Relaxed surfaces of Ce2CoSi2 (C2/m)

Miller indices refer to the conventional cell with roughly a = 10.6 Å, b = 4.1 Å, c = 10.4 Å, beta = 119.3°. A slab's termination, or an adsorbate's site, needn't be the most stable one. Unless it was free, the lattice is the bulk crystal's, which may come from another functional.

A (20-1) slab (8 Ce, 4 Co and 8 Si atoms, net moment 5.3 μB), relaxed in r2SCAN:
20
Lattice="4.0881 0 0 2.0441 9.2018 0 0 0 24.6816" pbc="T T F"
Ce 2.048 0.805 7.857
Si 2.07 3.694 7.939
Co 4.117 2.78 8.417
Ce 4.106 5.825 8.601
Si 2.055 8.071 9.207
Si 4.095 1.132 10.043
Ce 2.045 3.268 10.868
Co 2.043 6.424 10.877
Ce 4.097 8.426 11.435
Si 4.087 5.484 11.537
Si 4.089 3.691 13.145
Ce 4.079 0.749 13.247
Co 2.046 2.751 13.805
Ce 2.043 5.906 13.813
Si 4.081 8.042 14.639
Si 2.034 1.104 15.475
Ce 4.07 3.349 16.081
Co 4.059 6.395 16.264
Si 2.018 5.481 16.743
Ce 2.04 8.37 16.825

A (001) slab (8 Ce, 4 Co and 8 Si atoms, net moment 0.6 μB), relaxed in r2SCAN:
20
Lattice="4.0881 0 0 2.0441 5.3569 0 0 0 32.4668" pbc="T T F"
Ce 4.088 1.897 7.85
Si 4.088 5.034 8.206
Co 2.044 1.298 9.797
Ce 2.044 4.197 10.314
Si 4.088 1.871 10.771
Si 4.088 3.504 12.53
Ce 2.044 1.151 12.921
Co 2.044 4.048 13.537
Si 4.088 0.411 15.103
Ce 4.088 3.565 15.463
Ce 2.044 1.823 17.004
Si 2.044 4.977 17.364
Co 4.088 1.34 18.93
Ce 4.088 4.237 19.546
Si 2.044 1.884 19.936
Si 2.044 3.517 21.696
Ce 4.088 1.191 22.152
Co 4.088 4.09 22.67
Si 2.044 0.354 24.261
Ce 2.044 3.491 24.617

A (10-1) slab (12 Ce, 6 Co and 12 Si atoms, net moment 1.5 μB), relaxed in r2SCAN:
30
Lattice="4.0881 0 0 0 10.6554 0 0 0 28.7988" pbc="T T F"
Ce 0 2.318 7.946
Ce 2.044 9.351 8.535
Si 0 7.08 8.906
Si 2.044 3.781 9.513
Co 0 4.869 9.577
Co 0 0.285 9.933
Si 2.044 1.364 9.95
Si 0 8.71 10.65
Ce 2.044 6.356 10.963
Ce 0 2.949 11.748
Ce 2.044 10.251 12.401
Ce 0 6.843 13.236
Si 2.044 4.47 13.484
Si 0 1.103 14.138
Co 2.044 2.251 14.181
Co 2.044 8.256 14.618
Si 0 9.404 14.66
Si 2.044 6.036 15.315
Ce 0 3.663 15.563
Ce 2.044 0.256 16.398
Ce 0 7.557 17.05
Ce 2.044 4.151 17.836
Si 0 1.796 18.149
Si 2.044 9.143 18.849
Co 0 10.222 18.866
Co 0 5.637 19.222
Si 2.044 6.726 19.285
Si 0 3.427 19.892
Ce 2.044 1.156 20.264
Ce 0 8.189 20.852

A (11-3) slab (16 Ce, 8 Co and 16 Si atoms, net moment 9.7 μB), relaxed in r2SCAN:
40
Lattice="5.7337 0 0 2.1047 13.265 0 0 0 24.4279" pbc="T T F"
Ce 4.95 11.584 7.723
Si 3.28 4.828 7.931
Si 4.746 8.532 7.857
Ce 6.064 5.856 8.241
Ce 1.916 9.33 8.192
Ce 4.645 2.118 8.279
Co 1.841 0.847 8.545
Si 2.205 12.475 8.459
Si 1.768 3.187 8.648
Co 3.21 7.003 8.678
Si 3.153 11.191 10.282
Co 6.009 3.648 10.407
Si 1.838 7.497 10.491
Ce 1.579 1.01 10.65
Ce 4.648 8.566 10.875
Ce 3.199 4.815 10.998
Ce 6.148 12.228 10.995
Si 4.539 2.061 11.333
Si 6.019 5.836 11.288
Co 1.706 9.662 11.281
Si 5.471 0.69 13.095
Co 4.675 6.354 13.147
Si 6.095 10.18 13.14
Ce 5.966 3.788 13.433
Ce 3.182 11.201 13.429
Ce 1.733 7.45 13.553
Ce 2.697 1.741 13.778
Si 4.543 8.519 13.937
Co 6.105 12.368 14.021
Si 3.228 4.825 14.146
Co 3.171 9.014 15.75
Si 4.613 12.829 15.78
Co 2.435 1.904 15.883
Si 4.176 3.541 15.969
Ce 5.365 0.633 16.149
Ce 4.464 6.687 16.236
Ce 6.051 10.16 16.187
Si 3.101 11.188 16.497
Si 1.634 7.484 16.57
Ce 1.431 4.432 16.705
